Relaxed structures: P2/c InNbO4(010) on I-42d CuInSe2(101)

3 cells of InNbO4(010) on 2 of CuInSe2(101), with [10-1] along [11-1]; the film is strained by +2.8% and −2.5% in the plane and +0.4% along its normal. The learned potential PET-MAD placed the film on the substrate, for up to three pairs of terminations. DFT then relaxed up to 6 Å on each side of the interface, with the rest of the substrate held and the rest of the film rigid, and the same atoms of each slab alone.

The interface (20 Cu, 44 In, 24 Nb, 96 O and 40 Se atoms), relaxed in r2SCAN+rVV10:
224
Lattice="-2.893 6.4874 0 -8.6791 -6.4874 0 0 0 61.44" pbc="T T F"
Se -7.071 -4.429 6.541
Se -4.178 2.059 6.541
Cu -8.678 -5.808 7.315
Cu -5.785 0.68 7.315
Cu -8.384 -3.112 7.91
Cu -5.491 3.376 7.91
Se -7.375 -0.758 8.089
Se -1.589 -0.758 8.089
In -8.797 1.386 8.733
In -3.01 1.387 8.733
Se -10.034 -3.203 9.548
Se -7.141 3.284 9.548
In -5.808 -1.179 10.137
In -2.915 5.309 10.137
Se -10.117 0.802 10.939
Se -4.331 0.802 10.939
Cu -8.679 -3.834 11.431
Cu -5.786 2.654 11.431
Se -7.407 -1.889 12.079
Se -4.514 4.598 12.079
Cu -8.679 0.055 12.726
Cu -2.893 0.055 12.726
Se -7.233 1.921 13.217
Se -1.446 1.921 13.217
In -5.786 -2.544 14.021
In -2.893 3.944 14.021
Se -9.951 -0.599 14.668
Se -4.165 -0.599 14.668
In -8.679 -5.142 15.315
In -5.786 1.345 15.315
Se -7.233 -3.12 16.119
Se -4.34 3.367 16.119
Cu -8.679 -1.253 16.61
Cu -2.893 -1.253 16.61
Se -7.407 0.691 17.257
Se -1.621 0.691 17.257
Cu -5.786 -3.852 17.905
Cu -2.893 2.635 17.905
Se -10.126 -1.986 18.396
Se -4.34 -1.986 18.396
In -8.679 -6.451 19.199
In -5.786 0.037 19.199
Se -7.058 -4.506 19.847
Se -4.165 1.981 19.847
In -8.679 -2.562 20.494
In -5.786 3.925 20.494
Se -7.233 -0.54 21.298
Se -1.446 -0.54 21.298
Cu -8.679 1.327 21.789
Cu -2.893 1.327 21.789
Se -4.514 -3.216 22.436
Se -1.621 3.271 22.436
Cu -5.786 -1.272 23.084
Cu -2.893 5.216 23.084
Se -10.126 0.595 23.575
Se -4.34 0.595 23.575
In -8.679 -3.87 24.378
In -5.786 2.617 24.378
Se -7.058 -1.926 25.026
Se -4.165 4.561 25.026
In -8.679 0.018 25.673
In -2.893 0.018 25.673
Se -7.256 2.105 26.46
Se -1.521 2.055 26.47
Cu -5.831 -2.539 27.035
Cu -2.961 3.937 27.01
Se -10.145 -0.77 27.605
Se -4.635 -0.48 27.552
Cu -8.427 -5.259 27.715
Cu -5.776 1.617 28.283
Se -7.265 -3.534 28.76
Se -4.433 3.546 28.895
In -8.26 -1.275 29.494
In -3.311 -1.147 29.682
Se -6.7 0.634 30.236
Se -2.115 0.926 30.838
In -8.955 1.817 30.827
Se -10.152 -0.657 31.129
Se -4.864 -2.318 31.334
In -3.723 2.941 31.326
O -6.367 -4.394 32.976
O -5.008 2.938 33.015
O -2.645 3.937 32.962
O -7.137 -1.321 33.159
O -4.507 0.134 33.213
O -8.954 -5.752 33.308
In -9.228 -1.634 33.401
In -2.416 0.459 33.457
In -7.111 2.72 33.46
Nb -5.833 -0.614 34.233
Nb -7.676 -4.913 34.272
Nb -3.833 3.683 34.447
O -8.813 -3.302 34.634
O -2.033 -1.19 34.672
O -6.885 1.045 34.671
O -4.721 -2.234 34.766
O -9.552 -0.087 34.764
O -2.791 2.001 34.834
O -6.384 -4.373 35.898
O -5.213 3.13 35.864
O -2.513 4.283 35.85
O -8.993 -5.438 35.983
O -7.094 -1.103 35.95
O -4.46 -0.083 35.971
Nb -3.422 -1.652 36.323
Nb -8.185 0.48 36.308
Nb -1.401 2.583 36.318
In -6.734 -2.761 37.194
In -4.818 1.558 37.212
In -2.851 5.875 37.214
O -8.889 -3.027 37.495
O -4.584 -2.469 37.545
O -2.114 -0.902 37.476
O -9.406 -0.298 37.527
O -6.965 1.289 37.509
O -2.654 1.881 37.538
O -8.915 -5.733 38.915
O -6.476 -4.123 38.92
O -6.986 -1.408 38.915
O -4.547 0.202 38.92
O -5.058 2.917 38.915
O -2.618 4.527 38.92
In -9.141 -1.687 39.227
In -2.39 0.475 39.227
In -7.212 2.638 39.227
Nb -7.697 -4.93 40.105
Nb -5.768 -0.605 40.105
Nb -3.839 3.72 40.105
O -8.793 -3.318 40.509
O -4.671 -2.218 40.509
O -2.042 -1.155 40.509
O -9.492 -0.056 40.509
O -6.864 1.007 40.509
O -2.742 2.107 40.509
O -9.012 -5.463 41.717
O -6.381 -4.398 41.718
O -7.083 -1.138 41.717
O -4.452 -0.073 41.718
O -5.155 3.187 41.717
O -2.523 4.252 41.718
Nb -3.357 -1.686 42.122
Nb -8.179 0.477 42.122
Nb -1.428 2.639 42.122
In -6.731 -2.768 43.001
In -4.802 1.557 43.001
In -2.874 5.882 43.001
O -8.886 -3.043 43.31
O -4.575 -2.492 43.31
O -2.136 -0.881 43.31
O -9.396 -0.329 43.31
O -6.957 1.281 43.31
O -2.646 1.833 43.31
O -8.915 -5.733 44.72
O -6.476 -4.123 44.725
O -6.986 -1.408 44.72
O -4.547 0.202 44.725
O -5.058 2.917 44.72
O -2.618 4.527 44.725
In -9.141 -1.687 45.033
In -2.39 0.475 45.033
In -7.212 2.638 45.033
Nb -7.697 -4.93 45.91
Nb -5.768 -0.605 45.91
Nb -3.839 3.72 45.91
O -8.793 -3.318 46.315
O -4.671 -2.218 46.314
O -2.042 -1.155 46.315
O -9.492 -0.056 46.314
O -6.864 1.007 46.315
O -2.742 2.107 46.314
O -9.012 -5.463 47.522
O -6.381 -4.398 47.524
O -7.083 -1.138 47.522
O -4.452 -0.073 47.524
O -5.155 3.187 47.522
O -2.523 4.252 47.524
Nb -3.357 -1.686 47.927
Nb -8.179 0.477 47.927
Nb -1.428 2.639 47.927
In -6.731 -2.768 48.806
In -4.802 1.557 48.806
In -2.874 5.882 48.806
O -8.886 -3.043 49.115
O -4.575 -2.492 49.115
O -2.136 -0.881 49.115
O -9.396 -0.329 49.115
O -6.957 1.281 49.115
O -2.646 1.833 49.115
O -8.928 -5.723 50.5
O -6.462 -4.138 50.502
O -6.999 -1.398 50.5
O -4.533 0.187 50.502
O -5.071 2.927 50.5
O -2.605 4.512 50.502
In -9.141 -1.685 50.851
In -2.39 0.477 50.851
In -7.212 2.64 50.851
Nb -7.697 -4.927 51.665
Nb -5.769 -0.602 51.665
Nb -3.84 3.722 51.665
O -8.756 -3.321 52.118
O -4.708 -2.216 52.122
O -2.006 -1.158 52.118
O -9.53 -0.053 52.122
O -6.827 1.004 52.118
O -2.779 2.109 52.122
O -9.084 -5.451 53.285
O -6.313 -4.409 53.284
O -7.156 -1.126 53.285
O -4.385 -0.084 53.284
O -5.227 3.199 53.285
O -2.456 4.241 53.284
Nb -3.364 -1.69 53.822
Nb -8.186 0.473 53.822
Nb -1.435 2.635 53.822
In -6.738 -2.769 54.391
In -4.809 1.556 54.391
In -2.881 5.881 54.391
O -8.728 -3.223 54.913
O -4.746 -2.312 54.918
O -1.978 -1.061 54.913
O -9.568 -0.15 54.918
O -6.799 1.102 54.913
O -2.818 2.013 54.918

The strained slab of P2/c InNbO4(010) alone (24 In, 24 Nb and 96 O atoms), relaxed in r2SCAN+rVV10:
144
Lattice="-2.893 6.4874 0 -8.6791 -6.4874 0 0 0 35.84" pbc="T T F"
O -9.077 -5.564 7.018
O -6.321 -4.312 7.02
O -7.148 -1.239 7.018
O -4.392 0.013 7.019
O -5.219 3.086 7.018
O -2.463 4.338 7.019
In -9.145 -1.694 7.528
In -2.395 0.468 7.528
In -7.216 2.631 7.528
Nb -7.699 -4.938 8.117
Nb -5.77 -0.614 8.117
Nb -3.842 3.712 8.117
O -8.717 -3.327 8.656
O -4.75 -2.223 8.657
O -1.967 -1.165 8.656
O -9.572 -0.061 8.657
O -6.788 0.998 8.656
O -2.821 2.102 8.657
O -9.049 -5.467 9.81
O -6.345 -4.409 9.811
O -7.121 -1.142 9.81
O -4.416 -0.084 9.811
O -5.192 3.182 9.81
O -2.487 4.241 9.811
Nb -3.358 -1.694 10.261
Nb -8.179 0.469 10.261
Nb -1.429 2.631 10.26
In -6.732 -2.775 11.086
In -4.803 1.549 11.086
In -2.875 5.875 11.086
O -8.875 -3.068 11.432
O -4.589 -2.483 11.433
O -2.125 -0.905 11.432
O -9.411 -0.321 11.433
O -6.947 1.257 11.433
O -2.66 1.842 11.433
O -8.916 -5.741 12.819
O -6.477 -4.131 12.823
O -6.988 -1.416 12.819
O -4.548 0.194 12.823
O -5.059 2.909 12.819
O -2.62 4.519 12.823
In -9.142 -1.695 13.131
In -2.392 0.468 13.131
In -7.213 2.63 13.131
Nb -7.698 -4.938 14.008
Nb -5.769 -0.613 14.008
Nb -3.841 3.712 14.008
O -8.794 -3.325 14.413
O -4.672 -2.226 14.413
O -2.043 -1.163 14.413
O -9.494 -0.063 14.413
O -6.865 1 14.413
O -2.743 2.099 14.413
O -9.013 -5.47 15.621
O -6.382 -4.406 15.622
O -7.085 -1.145 15.621
O -4.453 -0.081 15.622
O -5.156 3.179 15.621
O -2.525 4.244 15.622
Nb -3.358 -1.694 16.025
Nb -8.18 0.469 16.025
Nb -1.429 2.631 16.025
In -6.732 -2.776 16.904
In -4.804 1.549 16.904
In -2.875 5.874 16.904
O -8.887 -3.051 17.213
O -4.576 -2.499 17.214
O -2.137 -0.889 17.213
O -9.398 -0.337 17.214
O -6.959 1.274 17.213
O -2.647 1.825 17.214
O -8.916 -5.741 18.624
O -6.477 -4.131 18.629
O -6.988 -1.416 18.624
O -4.548 0.194 18.629
O -5.059 2.909 18.624
O -2.62 4.519 18.629
In -9.142 -1.695 18.936
In -2.392 0.468 18.936
In -7.213 2.63 18.936
Nb -7.698 -4.938 19.814
Nb -5.769 -0.613 19.814
Nb -3.841 3.712 19.814
O -8.794 -3.325 20.218
O -4.672 -2.226 20.218
O -2.043 -1.163 20.218
O -9.494 -0.063 20.218
O -6.865 1 20.218
O -2.743 2.099 20.218
O -9.013 -5.47 21.426
O -6.382 -4.406 21.427
O -7.085 -1.145 21.426
O -4.453 -0.081 21.427
O -5.156 3.179 21.426
O -2.525 4.244 21.427
Nb -3.358 -1.694 21.831
Nb -8.18 0.469 21.831
Nb -1.429 2.631 21.831
In -6.732 -2.776 22.709
In -4.804 1.549 22.709
In -2.875 5.874 22.709
O -8.887 -3.051 23.019
O -4.576 -2.499 23.019
O -2.137 -0.889 23.019
O -9.398 -0.337 23.019
O -6.959 1.274 23.019
O -2.647 1.825 23.019
O -8.929 -5.731 24.403
O -6.463 -4.146 24.405
O -7 -1.406 24.403
O -4.535 0.179 24.405
O -5.072 2.919 24.403
O -2.606 4.504 24.405
In -9.142 -1.693 24.755
In -2.391 0.469 24.755
In -7.213 2.632 24.755
Nb -7.699 -4.935 25.569
Nb -5.77 -0.61 25.569
Nb -3.841 3.715 25.569
O -8.757 -3.328 26.021
O -4.709 -2.223 26.026
O -2.007 -1.166 26.021
O -9.531 -0.061 26.026
O -6.829 0.996 26.021
O -2.78 2.102 26.026
O -9.086 -5.458 27.189
O -6.315 -4.417 27.187
O -7.157 -1.133 27.189
O -4.386 -0.092 27.187
O -5.228 3.191 27.189
O -2.457 4.233 27.187
Nb -3.365 -1.698 27.725
Nb -8.187 0.465 27.725
Nb -1.437 2.627 27.725
In -6.739 -2.776 28.295
In -4.811 1.548 28.295
In -2.882 5.873 28.295
O -8.729 -3.231 28.816
O -4.748 -2.32 28.822
O -1.979 -1.069 28.816
O -9.569 -0.157 28.822
O -6.801 1.094 28.816
O -2.819 2.005 28.822

The interface (20 Cu, 44 In, 24 Nb, 96 O and 40 Se atoms), relaxed in r2SCAN+rVV10:
224
Lattice="-2.893 6.4874 0 -8.6791 -6.4874 0 0 0 64" pbc="T T F"
Se -7.294 -0.687 7.722
Se -1.508 -0.687 7.722
Se -9.864 -3.128 8.89
Se -6.971 3.359 8.89
In -8.242 1.174 9.098
In -2.456 1.174 9.098
In -5.763 -1.331 9.664
In -2.87 5.156 9.664
Se -10.252 0.78 10.625
Se -4.465 0.78 10.625
Cu -8.823 -3.772 10.947
Cu -5.93 2.715 10.947
Se -7.387 -1.92 11.659
Se -4.494 4.567 11.659
Cu -8.661 0.029 12.289
Cu -2.875 0.029 12.289
Se -7.245 1.921 12.816
Se -1.458 1.921 12.816
In -5.786 -2.544 13.611
In -2.893 3.944 13.611
Se -9.951 -0.599 14.258
Se -4.165 -0.599 14.258
In -8.679 -5.142 14.905
In -5.786 1.345 14.905
Se -7.233 -3.12 15.709
Se -4.34 3.367 15.709
Cu -8.679 -1.253 16.2
Cu -2.893 -1.253 16.2
Se -7.407 0.691 16.847
Se -1.621 0.691 16.847
Cu -5.786 -3.852 17.495
Cu -2.893 2.635 17.495
Se -10.126 -1.986 17.986
Se -4.34 -1.986 17.986
In -8.679 -6.451 18.79
In -5.786 0.037 18.79
Se -7.058 -4.506 19.437
Se -4.165 1.981 19.437
In -8.679 -2.562 20.084
In -5.786 3.925 20.084
Se -7.233 -0.54 20.888
Se -1.446 -0.54 20.888
Cu -8.679 1.327 21.379
Cu -2.893 1.327 21.379
Se -4.514 -3.216 22.026
Se -1.621 3.271 22.026
Cu -5.786 -1.272 22.674
Cu -2.893 5.216 22.674
Se -10.126 0.595 23.165
Se -4.34 0.595 23.165
In -8.679 -3.87 23.968
In -5.786 2.617 23.968
Se -7.058 -1.926 24.616
Se -4.165 4.561 24.616
In -8.679 0.018 25.263
In -2.893 0.018 25.263
Se -7.233 2.041 26.067
Se -1.446 2.041 26.067
Cu -5.786 -2.58 26.558
Cu -2.893 3.907 26.558
Se -10.3 -0.636 27.205
Se -4.514 -0.636 27.205
Cu -8.626 -5.146 27.798
Cu -5.77 1.32 27.846
Se -4.34 3.194 28.336
Se -7.192 -3.324 28.382
In -8.584 -1.243 29.093
In -2.985 -1.379 29.191
Se -1.395 0.634 29.597
Se -7.054 0.748 29.823
In -2.764 2.695 30.377
In -5.91 -3.952 30.615
Cu -8.488 -6.341 31.168
Se -10.055 -1.746 31.187
Se -4.507 -1.84 31.326
Cu -5.389 0.329 31.442
Se -4.339 2.227 32.309
Se -7.66 -4.565 32.388
Cu -8.87 -2.611 32.986
Cu -6.206 3.743 33.071
O -7.562 -1.881 34.443
O -3.516 -1.06 34.43
O -0.855 0.228 34.465
O -8.245 0.986 34.541
O -1.512 3.294 34.463
O -5.829 2.654 34.643
In -10.352 0.73 34.8
In -3.59 2.8 34.818
In -5.53 -1.493 34.92
Nb -2.149 -0.409 35.591
Nb -8.903 -2.526 35.676
Nb -7.055 1.726 35.706
O -3.981 4.44 36.042
O -7.888 -4.179 36.101
O -5.242 -3.114 36.126
O -9.979 -0.901 36.057
O -5.89 0.157 36.068
O -3.212 1.217 36.076
O -7.592 -2.001 37.286
O -3.516 -0.951 37.264
O -0.871 0.118 37.269
O -8.342 1.238 37.336
O -5.664 2.263 37.349
O -1.559 3.41 37.265
Nb -6.53 -3.635 37.72
Nb -4.571 0.674 37.706
Nb -2.669 5.015 37.672
In -1.219 1.762 38.549
In -7.967 -0.399 38.591
In -6.033 3.931 38.561
O -7.771 -4.431 38.894
O -5.3 -2.855 38.903
O -10.123 -0.683 38.868
O -5.809 -0.124 38.883
O -3.341 1.468 38.89
O -3.876 4.213 38.87
O -7.711 -1.754 40.289
O -3.4 -1.201 40.284
O -0.96 0.409 40.289
O -8.221 0.961 40.284
O -5.782 2.571 40.289
O -1.471 3.124 40.284
In -5.554 -1.48 40.597
In -10.376 0.682 40.597
In -3.625 2.845 40.597
Nb -8.932 -2.561 41.474
Nb -2.181 -0.398 41.474
Nb -7.003 1.764 41.474
O -7.834 -4.174 41.878
O -5.206 -3.111 41.879
O -10.028 -0.948 41.879
O -5.906 0.151 41.878
O -3.277 1.214 41.879
O -3.977 4.476 41.878
O -7.616 -2.029 43.088
O -3.497 -0.931 43.087
O -0.865 0.134 43.088
O -8.318 1.232 43.087
O -5.687 2.296 43.088
O -1.568 3.394 43.087
Nb -6.521 -3.642 43.491
Nb -4.592 0.683 43.491
Nb -2.663 5.008 43.491
In -7.966 -0.398 44.37
In -1.216 1.764 44.37
In -6.037 3.926 44.37
O -7.738 -4.447 44.679
O -5.299 -2.837 44.679
O -10.121 -0.674 44.679
O -5.81 -0.122 44.679
O -3.371 1.488 44.679
O -3.881 4.203 44.679
O -7.711 -1.754 46.094
O -3.4 -1.201 46.09
O -0.96 0.409 46.094
O -8.221 0.961 46.09
O -5.782 2.571 46.094
O -1.471 3.124 46.09
In -5.554 -1.48 46.402
In -10.376 0.682 46.402
In -3.625 2.845 46.402
Nb -8.932 -2.561 47.28
Nb -2.181 -0.398 47.28
Nb -7.003 1.764 47.28
O -7.834 -4.174 47.684
O -5.206 -3.111 47.684
O -10.028 -0.948 47.684
O -5.906 0.151 47.684
O -3.277 1.214 47.684
O -3.977 4.476 47.684
O -7.616 -2.029 48.893
O -3.497 -0.931 48.892
O -0.865 0.134 48.893
O -8.318 1.232 48.892
O -5.687 2.296 48.893
O -1.568 3.394 48.892
Nb -6.521 -3.642 49.297
Nb -4.592 0.683 49.297
Nb -2.663 5.008 49.297
In -7.966 -0.398 50.175
In -1.216 1.764 50.175
In -6.037 3.926 50.175
O -7.738 -4.447 50.485
O -5.299 -2.837 50.484
O -10.121 -0.674 50.484
O -5.81 -0.122 50.485
O -3.371 1.488 50.484
O -3.881 4.203 50.485
O -7.697 -1.769 51.871
O -3.412 -1.191 51.869
O -0.947 0.393 51.871
O -8.234 0.971 51.869
O -5.768 2.556 51.871
O -1.484 3.134 51.869
In -5.554 -1.478 52.221
In -10.376 0.684 52.221
In -3.625 2.846 52.221
Nb -8.932 -2.558 53.034
Nb -2.182 -0.396 53.034
Nb -7.004 1.767 53.034
O -7.871 -4.171 53.492
O -5.169 -3.114 53.487
O -9.991 -0.951 53.487
O -5.943 0.154 53.492
O -3.24 1.211 53.487
O -4.014 4.479 53.492
O -7.548 -2.04 54.653
O -3.569 -0.919 54.654
O -0.798 0.122 54.653
O -8.391 1.244 54.654
O -5.62 2.285 54.653
O -1.64 3.406 54.654
Nb -6.528 -3.645 55.191
Nb -4.599 0.68 55.191
Nb -2.67 5.005 55.191
In -7.973 -0.399 55.761
In -1.222 1.763 55.761
In -6.044 3.926 55.761
O -7.91 -4.268 56.287
O -5.141 -3.016 56.282
O -9.963 -0.854 56.282
O -5.981 0.057 56.287
O -3.213 1.309 56.282
O -4.053 4.382 56.287
